Relaxed structures from a DFT study of these cases:
- a 2-atom Rh cluster on graphene
- a single Rh adatom on graphene
- a 3-atom Rh cluster on graphene
- a 4-atom Rh cluster on graphene
- a 5-atom Rh cluster on graphene
- a 6-atom Rh cluster on graphene

They can include metastable forms and reference structures, such as a clean host or a free molecule. Learned potentials proposed many of the starting structures, and made any amorphous part.

A slab (C50Rh3, net moment 2.9 μB), relaxed in PBEsol:
53
Lattice="12.294 0 0 6.147 10.6469 0 0 0 18.5294" pbc="T T F"
C 2.46 0.006 1.931
C 4.918 0.001 1.918
C 9.836 0 1.918
C 12.293 0.004 1.934
C 1.229 0.712 1.919
C 3.689 0.711 1.918
C 6.146 0.706 1.934
C 8.607 0.705 1.931
C 11.065 0.709 1.918
C 1.23 2.13 1.906
C 3.686 2.127 1.934
C 11.068 2.126 1.931
C 2.458 2.838 1.919
C 12.296 2.838 1.919
C 12.298 4.257 1.934
C 14.748 4.258 1.931
C 13.523 4.969 1.918
C 13.522 6.388 1.918
C 12.297 7.099 1.934
C 14.748 7.1 1.931
C 12.296 8.518 1.919
C 14.751 8.519 1.919
C 11.068 9.23 1.931
C 13.523 9.227 1.906
C 15.979 9.23 1.934
C 13.523 10.644 1.919
C 6.144 2.119 2.003
C 8.608 2.118 2
C 4.911 2.832 2.003
C 9.845 2.831 2
C 3.677 4.965 2
C 11.075 4.966 2.003
C 11.074 6.39 2.003
C 15.97 6.393 2
C 9.844 8.526 2
C 17.204 8.525 2.003
C 6.144 9.237 2.003
C 8.608 9.24 2
C 7.375 2.811 2.083
C 4.893 4.243 2.083
C 9.861 4.246 2.083
C 4.893 7.114 2.083
C 9.861 7.111 2.083
C 7.375 8.546 2.083
C 7.38 4.228 2.27
C 6.118 4.956 2.27
C 8.631 4.95 2.27
C 6.118 6.401 2.27
C 8.631 6.407 2.27
C 7.38 7.129 2.27
Rh 8.107 4.407 4.213
Rh 5.906 5.678 4.212
Rh 8.107 6.948 4.213

A slab (C50Rh3, net moment 3 μB), relaxed in rev-vdW-DF2:
53
Lattice="12.3195 0 0 6.1598 10.669 0 0 0 18.5679" pbc="T T F"
C 2.463 0.003 1.935
C 4.927 0.001 1.924
C 7.391 -0.001 1.926
C 9.856 0 1.923
C 12.317 0.004 1.94
C 1.231 0.713 1.926
C 3.695 0.71 1.924
C 6.158 0.708 1.94
C 8.624 0.708 1.935
C 11.087 0.712 1.923
C 3.692 2.13 1.94
C 11.09 2.132 1.935
C 13.549 2.133 1.914
C 2.461 2.843 1.926
C 12.321 2.846 1.926
C 12.322 4.268 1.94
C 14.779 4.265 1.935
C 13.551 4.98 1.924
C 13.553 6.401 1.924
C 12.325 7.114 1.94
C 14.781 7.114 1.935
C 12.323 8.536 1.926
C 14.783 8.537 1.926
C 11.092 9.249 1.935
C 13.553 9.248 1.914
C 16.014 9.249 1.939
C 6.156 2.125 2.006
C 8.624 2.124 1.999
C 4.919 2.837 2.006
C 9.863 2.839 1.999
C 3.685 4.974 1.999
C 11.096 4.978 2.006
C 11.099 6.405 2.006
C 16.006 6.404 1.999
C 9.866 8.542 2
C 17.241 8.543 2.006
C 6.158 9.256 2.006
C 8.627 9.256 2
C 7.389 2.818 2.083
C 4.905 4.252 2.083
C 9.88 4.256 2.083
C 4.906 7.128 2.083
C 9.88 7.124 2.083
C 7.39 8.562 2.083
C 7.395 4.237 2.278
C 6.131 4.967 2.278
C 8.648 4.961 2.277
C 6.132 6.414 2.278
C 8.649 6.42 2.278
C 7.396 7.143 2.278
Rh 8.13 4.407 4.254
Rh 5.908 5.689 4.253
Rh 8.13 6.971 4.255

A slab (C50Rh3, net moment 4.4 μB), relaxed in PBEsol:
53
Lattice="12.294 0 0 6.147 10.6469 0 0 0 18.5294" pbc="T T F"
C 7.375 0.005 1.95
C 6.144 0.712 1.949
C 8.602 0.714 1.95
C 8.606 2.132 1.949
C 2.46 0.001 1.992
C 4.918 0.001 1.962
C 9.831 0.007 1.976
C 12.296 0.007 2.021
C 1.231 0.711 1.999
C 3.689 0.708 1.972
C 11.065 0.714 1.99
C 1.227 2.127 1.988
C 3.689 2.126 1.975
C 6.148 2.128 1.953
C 11.064 2.129 1.975
C 2.458 2.833 1.988
C 4.918 2.835 1.972
C 7.377 2.838 1.953
C 9.835 2.839 1.962
C 12.294 2.837 1.986
C 2.455 4.246 2.018
C 4.921 4.25 2.005
C 7.38 4.256 1.972
C 9.836 4.257 1.971
C 12.292 4.256 1.999
C 3.689 4.947 2.048
C 6.153 4.961 2.005
C 8.608 4.966 1.974
C 11.063 4.968 1.991
C 13.517 4.963 2.029
C 6.165 6.377 2.047
C 8.611 6.386 1.987
C 11.063 6.387 1.998
C 7.389 7.095 2.017
C 9.838 7.099 1.987
C 12.287 7.1 2.021
C 7.385 8.52 2.029
C 9.838 8.517 1.986
C 12.29 8.519 1.99
C 14.746 8.541 2.018
C 8.609 9.228 1.999
C 11.065 9.227 1.975
C 13.52 9.235 1.976
C 15.965 9.245 2.017
C 3.684 6.374 2.132
C 13.51 6.385 2.067
C 4.932 7.094 2.13
C 14.741 7.11 2.123
C 17.207 8.534 2.12
C 6.156 9.237 2.067
Rh 15.256 6.443 4.124
Rh 5.239 7.76 4.121
Rh 15.93 7.91 5.853

A slab (C50Rh3, net moment 4.7 μB), relaxed in rev-vdW-DF2:
53
Lattice="12.3195 0 0 6.1598 10.669 0 0 0 18.5679" pbc="T T F"
C 2.465 0.001 1.989
C 4.928 0.001 1.969
C 7.39 0.005 1.962
C 9.851 0.006 1.983
C 12.322 0.007 2.014
C 1.234 0.713 1.993
C 3.697 0.71 1.976
C 6.158 0.713 1.962
C 8.621 0.715 1.962
C 11.088 0.715 1.991
C 1.23 2.132 1.984
C 3.697 2.131 1.981
C 6.16 2.132 1.968
C 8.623 2.136 1.962
C 11.087 2.133 1.978
C 2.463 2.84 1.988
C 4.928 2.841 1.985
C 7.393 2.844 1.968
C 9.855 2.845 1.97
C 12.319 2.843 1.984
C 2.461 4.257 2.017
C 4.931 4.26 2.019
C 7.395 4.265 1.985
C 9.856 4.266 1.976
C 12.317 4.265 1.994
C 6.165 4.972 2.019
C 8.626 4.977 1.981
C 11.086 4.978 1.989
C 13.546 4.974 2.022
C 8.628 6.399 1.988
C 11.085 6.401 1.993
C 7.403 7.109 2.016
C 9.857 7.113 1.984
C 12.312 7.114 2.014
C 7.399 8.537 2.022
C 9.858 8.534 1.984
C 12.316 8.536 1.991
C 14.778 8.556 2.025
C 8.627 9.248 1.994
C 11.088 9.246 1.977
C 13.548 9.253 1.983
C 16 9.262 2.025
C 3.697 4.96 2.058
C 6.176 6.391 2.057
C 13.539 6.398 2.059
C 14.772 7.123 2.127
C 17.244 8.55 2.128
C 6.169 9.256 2.059
C 3.691 6.388 2.155
C 4.942 7.11 2.155
Rh 15.253 6.492 4.198
Rh 5.239 7.817 4.197
Rh 15.895 8.04 5.896

A slab (C50Rh4), relaxed in r2SCAN+rVV10:
54
Lattice="12.2745 0 0 6.1372 10.63 0 0 0 18.5" pbc="T T F"
C 9.818 -0.001 1.922
C 6.143 0.702 1.923
C 8.592 0.708 1.915
C 8.59 2.124 1.935
C 9.813 4.253 1.949
C 8.595 4.963 1.934
C 8.592 6.379 1.914
C 11.041 6.385 1.921
C 7.366 7.088 1.922
C 9.817 7.09 1.898
C 12.267 7.093 1.935
C 7.364 8.504 1.912
C 9.82 8.503 1.899
C 12.273 8.508 1.899
C 14.73 8.507 1.92
C 17.184 8.506 1.919
C 6.138 9.211 1.919
C 8.591 9.209 1.92
C 11.048 9.209 1.899
C 13.502 9.214 1.9
C 15.957 9.213 1.913
C 11.054 10.623 1.936
C 13.504 10.627 1.9
C 3.693 0.69 2.02
C 11.04 0.704 1.978
C 6.148 2.119 1.965
C 11.028 2.12 2.04
C 7.371 2.834 1.951
C 9.813 2.836 1.973
C 7.372 4.251 1.974
C 6.157 4.967 2.041
C 11.036 4.968 1.962
C 6.144 6.383 1.978
C 13.492 6.397 2.019
C 4.913 7.096 1.972
C 14.731 7.097 1.99
C 6.134 10.621 1.972
C 8.591 10.62 1.99
C 1.225 0.684 2.055
C 3.714 2.103 2.142
C 4.937 2.817 2.071
C 12.248 4.27 2.068
C 13.47 4.983 2.141
C 15.959 6.402 2.055
C 12.254 2.84 2.172
C 4.931 4.247 2.174
C 1.212 2.1 2.255
C 2.478 2.814 2.341
C 14.706 4.273 2.34
C 3.698 4.986 2.255
Rh 12.815 2.378 4.221
Rh 4.364 4.712 4.223
Rh 3.121 2.465 4.268
Rh 14.058 4.626 4.265

A slab (C50Rh4, net moment 4 μB), relaxed in r2SCAN+rVV10:
54
Lattice="12.2745 0 0 6.1372 10.63 0 0 0 18.5" pbc="T T F"
C 6.137 2.125 1.946
C 8.593 2.125 1.946
C 7.365 2.834 1.934
C 7.365 4.248 1.926
C 6.14 4.959 1.935
C 8.59 4.958 1.935
C 6.14 6.375 1.942
C 8.588 6.375 1.942
C 7.365 7.087 1.937
C 0.001 0.002 1.972
C 2.453 0.002 1.972
C 4.905 0.007 1.994
C 7.364 0.008 1.993
C 9.824 0.007 1.995
C 1.227 0.71 1.97
C 3.678 0.712 1.973
C 6.134 0.714 1.974
C 8.597 0.714 1.974
C 11.051 0.712 1.974
C 1.227 2.123 1.982
C 3.684 2.125 1.969
C 11.045 2.125 1.968
C 2.457 2.83 1.99
C 4.911 2.834 1.953
C 9.819 2.834 1.953
C 12.272 2.83 1.99
C 2.466 4.24 2.029
C 4.915 4.249 1.954
C 9.814 4.248 1.954
C 12.263 4.239 2.027
C 3.693 4.958 2.001
C 11.037 4.958 2.001
C 3.702 6.369 2.037
C 11.027 6.369 2.037
C 4.917 7.083 1.985
C 9.812 7.083 1.985
C 4.917 8.507 1.999
C 7.364 8.503 1.952
C 9.811 8.508 1.998
C 6.14 9.215 1.968
C 8.59 9.215 1.967
C 11.032 9.225 2.041
C 15.972 9.225 2.042
C 13.502 4.942 2.067
C 12.269 8.524 2.135
C 14.735 8.524 2.136
C 13.502 9.238 2.072
C 13.502 6.354 2.178
C 12.258 7.084 2.197
C 14.746 7.085 2.198
Rh 12.277 7.803 4.227
Rh 14.719 7.806 4.227
Rh 13.5 5.496 4.323
Rh 13.498 6.878 6.231

A slab (C50Rh4, net moment 6 μB), relaxed in r2SCAN+rVV10:
54
Lattice="12.2745 0 0 6.1372 10.63 0 0 0 18.5" pbc="T T F"
C 6.143 0.705 1.942
C 8.592 0.709 1.867
C 11.042 0.706 1.941
C 6.143 2.129 1.941
C 8.592 2.127 1.867
C 11.041 2.13 1.942
C 7.367 2.837 1.888
C 9.816 2.837 1.888
C 7.366 4.253 1.905
C 9.818 4.253 1.906
C 6.14 4.961 1.937
C 8.592 4.962 1.91
C 11.044 4.962 1.938
C 6.135 6.376 1.947
C 11.049 6.376 1.948
C 4.912 7.088 1.947
C 12.272 7.088 1.948
C 12.278 8.503 1.938
C 14.73 8.503 1.91
C 17.182 8.503 1.937
C 13.503 9.212 1.905
C 15.956 9.212 1.905
C 13.506 10.628 1.888
C 15.954 10.628 1.888
C 4.929 2.843 2.037
C 12.256 2.843 2.038
C 4.916 4.26 2
C 12.268 4.26 2.002
C 3.695 4.979 2.047
C 13.489 4.978 2.048
C 8.592 6.373 1.956
C 13.499 6.385 1.976
C 15.96 6.385 1.975
C 7.362 7.08 1.975
C 9.822 7.08 1.976
C 14.729 7.092 1.955
C 7.352 8.486 2.047
C 9.833 8.487 2.048
C 6.131 9.205 2
C 11.054 9.205 2.001
C 11.066 10.622 2.038
C 18.393 10.622 2.037
C 1.202 0.705 2.223
C 3.708 0.705 2.223
C 3.709 2.13 2.223
C 13.476 2.13 2.223
C 14.729 4.282 2.169
C 8.592 9.182 2.169
C 2.455 2.859 2.293
C 8.592 10.606 2.292
Rh 1.134 1.419 4.348
Rh 3.776 1.417 4.347
Rh 2.455 3.583 4.261
Rh 8.593 9.882 4.261

A slab (C50Rh4, net moment 6 μB), relaxed in r2SCAN+rVV10:
54
Lattice="12.2745 0 0 6.1372 10.63 0 0 0 18.5" pbc="T T F"
C 6.139 0.709 1.946
C 6.139 2.126 1.945
C 4.915 2.836 1.95
C 4.912 4.254 1.946
C 7.363 4.253 1.948
C 6.137 4.961 1.939
C 3.681 6.377 1.946
C 6.138 6.376 1.948
C 8.592 6.38 1.947
C 9.818 7.088 1.947
C 12.274 7.089 1.948
C 14.729 7.085 1.946
C 12.275 8.504 1.94
C 11.049 9.211 1.947
C 13.499 9.212 1.948
C 3.694 0.706 1.989
C 8.584 0.707 2.006
C 3.695 2.129 1.988
C 8.584 2.128 2.006
C 2.473 2.845 2.046
C 7.362 2.836 1.959
C 2.46 4.259 2.001
C 9.811 4.261 1.993
C 12.275 4.273 2.05
C 3.685 4.962 1.956
C 8.588 4.964 1.953
C 11.043 4.972 1.993
C 13.505 4.968 2.002
C 11.046 6.383 1.953
C 13.502 6.381 1.957
C 4.908 7.082 1.953
C 7.365 7.084 1.958
C 4.906 8.493 1.994
C 7.368 8.496 2.003
C 9.822 8.502 1.957
C 14.726 8.501 1.953
C 8.597 9.206 2.002
C 15.948 9.204 1.994
C 8.61 10.62 2.047
C 11.052 10.628 1.951
C 13.5 10.629 1.959
C 9.801 2.845 2.053
C 6.137 9.192 2.051
C 15.939 10.62 2.053
C 1.246 0.701 2.168
C 11.031 0.696 2.177
C 1.247 2.134 2.168
C 11.031 2.139 2.177
C 12.272 2.855 2.172
C 6.135 10.61 2.173
Rh 11.523 0.085 4.236
Rh 1.556 1.416 4.229
Rh 11.524 2.751 4.235
Rh 12.3 1.418 6.119

A slab (C50Rh4, net moment 5 μB), relaxed in PBEsol:
54
Lattice="12.294 0 0 6.147 10.6469 0 0 0 18.5294" pbc="T T F"
C 8.606 0.711 1.85
C 8.606 2.129 1.85
C 6.154 0.706 1.944
C 11.058 0.707 1.944
C 6.154 2.132 1.944
C 11.058 2.133 1.944
C 7.379 2.841 1.875
C 9.832 2.841 1.875
C 7.378 4.258 1.89
C 9.834 4.258 1.89
C 6.149 4.969 1.928
C 8.606 4.968 1.892
C 11.062 4.969 1.928
C 6.145 6.386 1.938
C 8.606 6.382 1.944
C 11.067 6.386 1.938
C 4.92 7.1 1.938
C 12.292 7.1 1.938
C 14.753 7.104 1.944
C 12.297 8.517 1.928
C 14.753 8.518 1.893
C 17.209 8.517 1.928
C 13.525 9.228 1.89
C 15.981 9.228 1.89
C 13.527 10.646 1.875
C 15.979 10.646 1.875
C 4.925 4.267 2.007
C 12.287 4.267 2.007
C 13.521 6.397 1.971
C 15.985 6.397 1.971
C 7.374 7.089 1.971
C 9.837 7.089 1.971
C 6.14 9.219 2.007
C 11.072 9.219 2.007
C 4.939 2.849 2.057
C 12.273 2.849 2.058
C 3.702 4.989 2.06
C 13.51 4.989 2.06
C 7.363 8.497 2.06
C 9.849 8.497 2.06
C 11.086 10.637 2.058
C 18.42 10.637 2.058
C 14.753 4.296 2.193
C 8.606 9.19 2.193
C 1.2 0.702 2.267
C 3.717 0.702 2.267
C 3.717 2.137 2.267
C 13.495 2.137 2.267
C 2.459 2.868 2.322
C 8.606 10.618 2.322
Rh 2.459 3.582 4.245
Rh 8.606 9.904 4.245
Rh 1.153 1.42 4.311
Rh 3.765 1.42 4.311

A slab (C50Rh4, net moment 5.2 μB), relaxed in rev-vdW-DF2:
54
Lattice="12.3195 0 0 6.1598 10.669 0 0 0 18.5679" pbc="T T F"
C 7.394 -0.001 1.883
C 6.165 0.709 1.947
C 8.623 0.712 1.859
C 11.082 0.708 1.947
C 6.165 2.137 1.947
C 8.624 2.133 1.859
C 11.082 2.137 1.948
C 7.395 2.846 1.883
C 9.853 2.846 1.883
C 7.393 4.267 1.898
C 9.855 4.266 1.899
C 6.162 4.979 1.933
C 8.624 4.979 1.902
C 11.085 4.979 1.933
C 6.158 6.4 1.942
C 11.09 6.4 1.942
C 4.93 7.114 1.942
C 12.317 7.114 1.942
C 14.784 7.118 1.95
C 12.321 8.535 1.933
C 14.783 8.535 1.902
C 17.245 8.535 1.933
C 13.553 9.248 1.898
C 16.014 9.247 1.898
C 16.013 10.668 1.883
C 4.935 4.275 2.007
C 12.313 4.275 2.007
C 8.623 6.396 1.95
C 13.55 6.409 1.974
C 16.017 6.409 1.974
C 7.39 7.105 1.974
C 9.857 7.105 1.974
C 6.153 9.239 2.007
C 11.094 9.239 2.007
C 4.947 2.854 2.057
C 12.301 2.854 2.058
C 3.708 4.997 2.059
C 13.539 4.998 2.059
C 7.379 8.517 2.059
C 9.868 8.516 2.059
C 11.106 10.66 2.058
C 18.461 10.66 2.057
C 14.783 4.302 2.19
C 8.624 9.212 2.191
C 1.204 0.705 2.272
C 3.724 0.705 2.272
C 3.724 2.14 2.272
C 13.524 2.14 2.272
C 2.464 2.873 2.335
C 8.624 10.641 2.335
Rh 2.464 3.6 4.286
Rh 8.623 9.914 4.286
Rh 1.142 1.423 4.37
Rh 3.786 1.422 4.369

A slab (C50Rh4, net moment 5.3 μB), relaxed in PBEsol:
54
Lattice="12.294 0 0 6.147 10.6469 0 0 0 18.5294" pbc="T T F"
C 6.149 0.711 1.937
C 6.149 2.129 1.937
C 4.923 2.841 1.944
C 4.92 4.26 1.938
C 7.374 4.26 1.939
C 6.147 4.969 1.928
C 8.602 4.972 1.944
C 3.686 6.387 1.937
C 6.147 6.386 1.939
C 8.605 6.39 1.938
C 11.063 6.394 1.944
C 4.916 7.093 1.944
C 9.833 7.099 1.938
C 12.294 7.1 1.939
C 14.753 7.096 1.937
C 12.294 8.518 1.928
C 14.749 8.514 1.944
C 11.066 9.226 1.939
C 13.521 9.226 1.939
C 11.07 10.645 1.944
C 3.702 0.708 1.994
C 8.597 0.709 2.012
C 3.702 2.132 1.993
C 8.597 2.131 2.012
C 7.374 2.841 1.954
C 2.465 4.266 2.011
C 9.826 4.27 1.994
C 3.691 4.97 1.953
C 11.06 4.982 1.994
C 13.527 4.977 2.011
C 13.524 6.391 1.953
C 7.377 7.095 1.953
C 4.913 8.505 1.994
C 7.38 8.509 2.012
C 9.838 8.516 1.953
C 8.611 9.22 2.011
C 15.973 9.217 1.994
C 13.521 10.646 1.953
C 2.48 2.85 2.069
C 9.815 2.852 2.07
C 12.293 4.282 2.069
C 6.146 9.204 2.069
C 8.627 10.636 2.069
C 15.962 10.634 2.07
C 1.251 0.701 2.201
C 11.046 0.695 2.204
C 1.252 2.139 2.201
C 11.046 2.144 2.204
C 12.291 2.863 2.202
C 6.144 10.623 2.202
Rh 11.547 0.115 4.218
Rh 1.51 1.419 4.216
Rh 11.546 2.725 4.218
Rh 12.299 1.421 6.128

A slab (C50Rh4, net moment 5.9 μB), relaxed in rev-vdW-DF2:
54
Lattice="12.3195 0 0 6.1598 10.669 0 0 0 18.5679" pbc="T T F"
C 6.162 0.712 1.944
C 6.162 2.133 1.944
C 4.933 2.847 1.949
C 4.929 4.269 1.946
C 7.39 4.268 1.948
C 6.16 4.979 1.939
C 3.694 6.4 1.945
C 6.16 6.399 1.948
C 8.623 6.403 1.946
C 9.854 7.114 1.946
C 12.32 7.115 1.948
C 14.783 7.111 1.945
C 12.319 8.535 1.939
C 11.089 9.245 1.947
C 13.55 9.246 1.948
C 11.092 10.668 1.949
C 3.708 0.709 1.993
C 8.616 0.71 2.014
C 3.708 2.136 1.993
C 8.616 2.135 2.014
C 7.389 2.846 1.96
C 2.469 4.274 2.011
C 9.848 4.277 1.996
C 3.698 4.981 1.959
C 8.62 4.982 1.951
C 11.083 4.991 1.996
C 13.555 4.986 2.012
C 11.086 6.406 1.952
C 13.552 6.404 1.96
C 4.927 7.108 1.952
C 7.392 7.11 1.961
C 4.923 8.523 1.997
C 7.395 8.528 2.014
C 9.858 8.534 1.96
C 14.78 8.532 1.951
C 8.629 9.24 2.013
C 16.007 9.237 1.996
C 13.549 10.668 1.96
C 2.483 2.856 2.064
C 9.837 2.856 2.068
C 12.319 4.289 2.067
C 6.159 9.225 2.069
C 8.642 10.659 2.066
C 15.997 10.658 2.068
C 1.252 0.703 2.201
C 11.07 0.698 2.204
C 1.252 2.142 2.201
C 11.07 2.147 2.204
C 12.317 2.867 2.203
C 6.157 10.647 2.204
Rh 11.562 0.097 4.27
Rh 1.543 1.423 4.265
Rh 11.563 2.749 4.269
Rh 12.336 1.424 6.179

A slab (C50Rh5, net moment 1 μB), relaxed in r2SCAN+rVV10:
55
Lattice="12.2745 0 0 6.1372 10.63 0 0 0 18.5" pbc="T T F"
C 3.685 6.376 1.835
C 12.267 0.002 1.923
C 11.049 0.71 1.917
C 11.047 2.126 1.935
C 13.496 2.131 1.933
C 2.449 2.841 1.943
C 12.274 2.832 1.925
C 12.279 4.245 1.948
C 4.908 4.256 1.896
C 7.362 4.254 1.928
C 14.727 4.256 1.884
C 3.683 4.96 1.86
C 6.135 4.961 1.894
C 13.506 4.954 1.897
C 6.132 6.377 1.887
C 13.513 6.371 1.898
C 4.91 7.086 1.852
C 14.739 7.081 1.853
C 14.741 8.498 1.892
C 17.181 8.504 1.872
C 6.13 9.214 1.926
C 15.966 9.213 1.886
C 15.965 10.629 1.935
C 1.213 0.717 1.965
C 8.615 0.714 2.019
C 3.671 2.15 2.033
C 8.597 2.128 1.988
C 4.91 2.845 1.989
C 7.364 2.842 1.977
C 9.821 2.834 1.958
C 9.82 4.247 1.992
C 11.053 4.938 2.031
C 8.586 4.958 1.974
C 8.57 6.364 2.039
C 7.356 7.081 1.969
C 12.304 7.069 2.017
C 7.341 8.501 2.007
C 13.532 9.197 2.008
C 2.422 0.019 2.082
C 6.14 2.152 2.056
C 12.31 8.484 2.114
C 8.559 9.225 2.147
C 13.527 10.62 2.148
C 3.652 0.734 2.177
C 11.068 6.362 2.16
C 9.807 7.062 2.236
C 4.893 0.024 2.325
C 6.158 0.733 2.259
C 9.791 8.506 2.286
C 11.068 9.198 2.323
Rh 4.283 0.425 4.247
Rh 6.886 0.371 4.19
Rh 10.457 6.637 4.189
Rh 11.736 8.819 4.235
Rh 9.12 8.851 4.243

A slab (C50Rh5, net moment 3 μB), relaxed in r2SCAN+rVV10:
55
Lattice="12.2745 0 0 6.1372 10.63 0 0 0 18.5" pbc="T T F"
C 7.364 4.253 1.85
C 7.36 0 1.885
C 3.692 0.7 1.935
C 6.137 0.709 1.853
C 6.138 2.126 1.862
C 8.581 2.127 1.916
C 4.921 2.834 1.928
C 7.362 2.836 1.855
C 4.92 4.254 1.949
C 9.807 4.256 1.934
C 6.141 4.962 1.883
C 8.588 4.962 1.856
C 6.139 6.377 1.906
C 8.592 6.378 1.852
C 11.042 6.387 1.929
C 7.367 7.082 1.883
C 9.82 7.087 1.862
C 9.822 8.502 1.856
C 12.274 8.508 1.885
C 8.599 9.204 1.916
C 11.048 9.212 1.851
C 13.5 9.214 1.907
C 11.05 10.627 1.857
C 8.583 0.705 1.953
C 3.706 2.118 2.012
C 9.796 2.842 1.999
C 3.709 4.972 2.046
C 11.028 4.978 2.011
C 3.69 6.383 1.999
C 13.499 6.407 2.047
C 4.913 7.087 1.959
C 12.272 7.097 1.951
C 14.73 7.096 2
C 4.908 8.497 2.021
C 7.367 8.494 1.952
C 14.728 8.507 1.96
C 15.952 9.207 2.022
C 8.609 10.614 1.999
C 6.138 9.185 2.077
C 15.933 10.617 2.076
C 1.246 0.674 2.224
C 11.007 2.125 2.226
C 2.493 2.825 2.201
C 2.481 4.269 2.225
C 12.247 4.28 2.202
C 13.504 4.991 2.227
C 11.016 0.699 2.274
C 1.252 2.118 2.323
C 12.254 2.853 2.325
C 6.143 10.599 2.276
Rh 14.25 4.83 4.189
Rh 0.679 0.126 4.325
Rh 10.809 1.366 4.323
Rh 1.907 2.281 4.261
Rh 12.075 3.494 4.27

A slab (C50Rh5, net moment 5 μB), relaxed in r2SCAN+rVV10:
55
Lattice="12.2745 0 0 6.1372 10.63 0 0 0 18.5" pbc="T T F"
C 6.135 0.709 1.942
C 6.14 2.123 1.927
C 8.594 2.128 1.942
C 4.912 2.828 1.938
C 7.367 2.831 1.927
C 7.37 4.246 1.938
C 0.005 0.008 2.019
C 2.455 0.002 1.98
C 4.907 0.001 1.951
C 7.36 0.006 1.968
C 9.819 0.017 2.015
C 1.231 0.713 1.988
C 3.682 0.709 1.957
C 8.589 0.716 1.968
C 11.05 0.722 1.992
C 3.682 2.123 1.956
C 11.048 2.131 1.966
C 13.501 2.128 1.979
C 2.455 2.834 1.98
C 9.82 2.838 1.951
C 12.276 2.838 1.977
C 2.452 4.244 2.015
C 4.918 4.237 1.963
C 9.819 4.252 1.958
C 12.272 4.252 1.992
C 3.687 4.942 2.029
C 6.147 4.946 1.963
C 8.595 4.96 1.957
C 11.046 4.961 1.981
C 13.499 4.957 2.029
C 6.151 6.365 2.03
C 8.592 6.377 1.981
C 11.04 6.377 1.989
C 7.373 7.086 2.016
C 9.818 7.088 1.98
C 12.265 7.086 2.02
C 7.37 8.505 2.029
C 9.817 8.504 1.977
C 12.262 8.508 1.993
C 8.594 9.215 1.992
C 11.043 9.215 1.966
C 13.487 9.222 2.016
C 3.692 6.357 2.102
C 13.483 6.37 2.068
C 4.923 7.069 2.102
C 14.71 8.515 2.1
C 6.154 9.225 2.068
C 15.956 9.235 2.1
C 14.717 7.085 2.164
C 4.917 8.515 2.163
Rh 4.522 6.35 4.188
Rh 14.611 7.693 4.246
Rh 16.72 8.914 4.244
Rh 15.297 6.633 6.326
Rh 5.027 7.792 6.324

A slab (C50Rh5, net moment 6 μB), relaxed in r2SCAN+rVV10:
55
Lattice="12.2745 0 0 6.1372 10.63 0 0 0 18.5" pbc="T T F"
C 6.137 0.708 1.901
C 3.692 2.13 1.943
C 6.137 2.124 1.904
C 4.914 2.836 1.895
C 7.357 2.836 1.946
C 4.913 4.253 1.894
C 7.362 4.253 1.937
C 3.687 4.962 1.906
C 6.139 4.96 1.907
C 3.683 6.378 1.901
C 6.138 6.376 1.928
C 13.505 6.385 1.947
C 4.91 7.082 1.922
C 12.276 7.09 1.937
C 14.731 7.086 1.904
C 12.274 8.503 1.907
C 14.726 8.501 1.896
C 11.048 9.211 1.928
C 13.5 9.21 1.894
C 15.949 9.205 1.944
C 11.051 10.628 1.922
C 13.498 10.626 1.906
C 3.692 0.706 1.977
C 8.583 0.701 1.971
C 8.576 2.123 2.024
C 2.478 2.843 2.015
C 2.466 4.256 1.971
C 9.81 4.272 2.044
C 8.587 4.967 1.967
C 11.035 4.98 2.044
C 13.512 4.973 2.023
C 8.592 6.382 1.955
C 11.044 6.386 1.967
C 7.364 7.086 1.961
C 9.816 7.089 1.955
C 4.908 8.493 1.978
C 7.368 8.495 2.026
C 9.82 8.505 1.96
C 8.598 9.205 2.026
C 15.938 10.614 2.017
C 9.795 2.846 2.133
C 12.277 4.279 2.133
C 6.136 9.19 2.078
C 8.613 10.62 2.077
C 1.251 0.701 2.235
C 11.028 0.684 2.221
C 1.257 2.13 2.22
C 6.132 10.606 2.235
C 11.021 2.129 2.308
C 12.285 2.859 2.307
Rh 11.561 0.096 4.299
Rh 1.503 1.375 4.298
Rh 10.29 2.349 4.272
Rh 12.462 3.603 4.27
Rh 12.043 1.822 6.049

A slab (C50Rh5, net moment 5 μB), relaxed in r2SCAN+rVV10:
55
Lattice="12.2745 0 0 6.1372 10.63 0 0 0 18.5" pbc="T T F"
C 13.507 9.21 1.742
C 14.723 8.507 1.814
C 7.369 0 1.91
C 12.277 8.5 1.912
C 4.896 0.008 2.036
C 9.823 0.006 2.044
C 6.131 0.72 2.032
C 8.596 0.728 1.958
C 6.136 2.143 2.013
C 8.595 2.138 1.974
C 4.909 2.84 2.035
C 7.364 2.846 1.971
C 9.822 2.838 2.013
C 4.911 4.255 2.011
C 7.365 4.256 1.969
C 9.819 4.252 1.999
C 3.686 4.96 2.015
C 6.138 4.961 1.979
C 8.593 4.961 1.97
C 11.047 4.957 2.013
C 3.693 6.37 1.972
C 6.139 6.377 1.969
C 8.589 6.376 1.972
C 11.038 6.369 1.976
C 13.499 6.372 2.038
C 4.919 7.082 1.955
C 7.365 7.086 1.981
C 9.81 7.082 1.975
C 12.261 7.074 1.958
C 14.735 7.084 1.955
C 4.922 8.497 1.976
C 7.362 8.501 2.014
C 9.805 8.496 2.017
C 6.14 9.21 2.02
C 8.588 9.211 2.038
C 11.035 9.213 2.034
C 15.962 9.209 1.962
C 0.004 0.001 2.055
C 1.23 0.707 2.068
C 3.679 0.711 2.057
C 11.06 0.715 2.064
C 1.228 2.125 2.075
C 3.682 2.129 2.057
C 11.051 2.126 2.053
C 2.458 2.833 2.066
C 12.279 2.832 2.065
C 2.455 4.247 2.05
C 12.276 4.248 2.051
C 13.503 4.946 2.059
C 8.589 10.628 2.059
Rh 7.141 0.095 4.086
Rh 14.203 7.351 4.119
Rh 12.08 8.645 4.09
Rh 15.464 9.537 4.119
Rh 13.769 9.062 5.945
